Relaxed crystal structures

BaRhF6 (R-3m), relaxed in r2SCAN:
{"group": "R-3m", "cell": {"a": 7.474, "c": 7.196}, "sites": [["Ba", "3a", 0, 0, 0], ["Rh", "3b", 0, 0, 0.5], ["F", "18h", 0.1174, 0.8826, 0.6624]]}

CdRhF7 (Cmcm), relaxed in r2SCAN:
{"group": "Cmcm", "cell": {"a": 5.791, "b": 16.326, "c": 5.705}, "sites": [["Cd", "4c", 0, 0.0951, 0.25], ["Rh", "4c", 0, 0.3583, 0.25], ["F", "4a", 0, 0, 0], ["F", "4c", 0, 0.2452, 0.25], ["F", "4c", 0, 0.4695, 0.25], ["F", "16h", 0.2723, 0.1443, 0.9871]]}

AlRhF8 (C2/m), relaxed in r2SCAN:
{"group": "C2/m", "cell": {"a": 9.676, "b": 5.391, "c": 4.654, "beta": 87.09}, "sites": [["Rh", "2a", 0, 0, 0], ["Al", "2d", 0, 0.5, 0.5], ["F", "4i", 0.1599, 0, 0.1812], ["F", "4i", 0.6497, 0, 0.3002], ["F", "8j", 0.9269, 0.2468, 0.265]]}

LuRhF8 (Cccm), relaxed in r2SCAN:
{"group": "Cccm", "cell": {"a": 6.524, "b": 12.716, "c": 7.117}, "sites": [["Lu", "4a", 0, 0, 0.25], ["Rh", "4e", 0.25, 0.25, 0], ["F", "8l", 0.1667, 0.9537, 0], ["F", "8l", 0.5174, 0.2122, 0], ["F", "16m", 0.1953, 0.1477, 0.1877]]}
